Relaxed crystal structures

Ba3BiO6 (P21/c), relaxed in r2SCAN+rVV10:
{"group": "P2_1/c", "cell": {"a": 6.276, "b": 6.484, "c": 10.894, "beta": 125.11}, "sites": [["Ba", "2a", 0, 0, 0], ["Ba", "4e", 0.2616, 0.0441, 0.7466], ["Bi", "2d", 0.5, 0, 0.5], ["O", "4e", 0.1743, 0.0524, 0.2784], ["O", "4e", 0.2742, 0.6805, 0.0436], ["O", "4e", 0.3901, 0.2364, 0.0656]]}

Ba3Bi2O8 (R-3m), relaxed in r2SCAN+rVV10:
{"group": "R-3m", "cell": {"a": 6.154, "c": 21.669}, "sites": [["Ba", "3a", 0, 0, 0], ["Ba", "6c", 0, 0, 0.1994], ["Bi", "6c", 0, 0, 0.4061], ["O", "6c", 0, 0, 0.3145], ["O", "18h", 0.1568, 0.8432, 0.1028]]}
